Relaxed surfaces of CTa2Au2 (P-3m1)

Miller indices refer to the conventional cell with roughly a = 3.1 Å, c = 9.2 Å. A slab's termination, or an adsorbate's site, needn't be the most stable one. Unless it was free, the lattice is the bulk crystal's, which may come from another functional.

A (0001) slab (2 Au, 1 C and 2 Ta atoms), relaxed in r2SCAN:
5
Lattice="3.1424 0 0 -1.5712 2.7214 0 0 0 21.6518" pbc="T T F"
Au 0 1.814 7.479
Ta 1.571 0.907 9.636
C 0 0 10.826
Ta 0 1.814 12.016
Au 1.571 0.907 14.172

A (0001) slab with F added as an adsorbate (8 Au, 4 C, 1 F and 8 Ta atoms), relaxed in r2SCAN with the first 12 atoms held:
21
Lattice="6.2848 0 0 -3.1424 5.4428 0 0 0 21.6518" pbc="T T F"
Au 0 1.814 6.229
Au 3.142 1.814 6.229
Au -1.571 4.536 6.229
Au 1.571 4.536 6.229
Ta 1.571 0.907 8.386
Ta 4.714 0.907 8.386
Ta 0 3.629 8.386
Ta 3.142 3.629 8.386
C 0 0 9.576
C 3.142 0 9.576
C -1.571 2.721 9.576
C 1.571 2.721 9.576
Ta 3.142 1.813 10.746
Ta -1.57 4.536 10.746
Ta 1.57 4.536 10.746
Ta 0 1.814 10.823
Au 1.567 0.909 12.894
Au 4.718 0.909 12.894
Au 0 3.624 12.894
Au 3.142 3.629 12.876
F 3.142 0 14.451

A (0001) slab with F added as an adsorbate (8 Au, 4 C, 1 F and 8 Ta atoms), relaxed in r2SCAN with the first 12 atoms held:
21
Lattice="6.2848 0 0 -3.1424 5.4428 0 0 0 21.6518" pbc="T T F"
Au 0 1.814 6.229
Au 3.142 1.814 6.229
Au -1.571 4.536 6.229
Au 1.571 4.536 6.229
Ta 1.571 0.907 8.386
Ta 4.714 0.907 8.386
Ta 0 3.629 8.386
Ta 3.142 3.629 8.386
C 0 0 9.576
C 3.142 0 9.576
C -1.571 2.721 9.576
C 1.571 2.721 9.576
Ta 3.142 1.814 10.722
Ta 0 1.806 10.774
Ta -1.579 4.54 10.774
Ta 1.578 4.54 10.774
Au 1.603 0.926 12.884
Au 4.682 0.925 12.885
Au 0 3.629 12.895
Au 3.143 3.591 12.884
F 3.139 1.816 14.529

A (0001) slab with F added as an adsorbate (8 Au, 4 C, 1 F and 8 Ta atoms), relaxed in r2SCAN with the first 12 atoms held:
21
Lattice="6.2848 0 0 -3.1424 5.4428 0 0 0 21.6518" pbc="T T F"
Au 0 1.814 6.229
Au 3.142 1.814 6.229
Au -1.571 4.536 6.229
Au 1.571 4.536 6.229
Ta 1.571 0.907 8.386
Ta 4.714 0.907 8.386
Ta 0 3.629 8.386
Ta 3.142 3.629 8.386
C 0 0 9.576
C 3.142 0 9.576
C -1.571 2.721 9.576
C 1.571 2.721 9.576
Ta 1.571 4.536 10.747
Ta 0.007 1.81 10.769
Ta 3.137 1.811 10.765
Ta -1.572 4.542 10.765
Au 1.579 0.902 12.898
Au 4.714 0.909 12.893
Au -0.001 3.627 12.893
Au 3.142 3.629 12.892
F 1.656 0.858 14.924
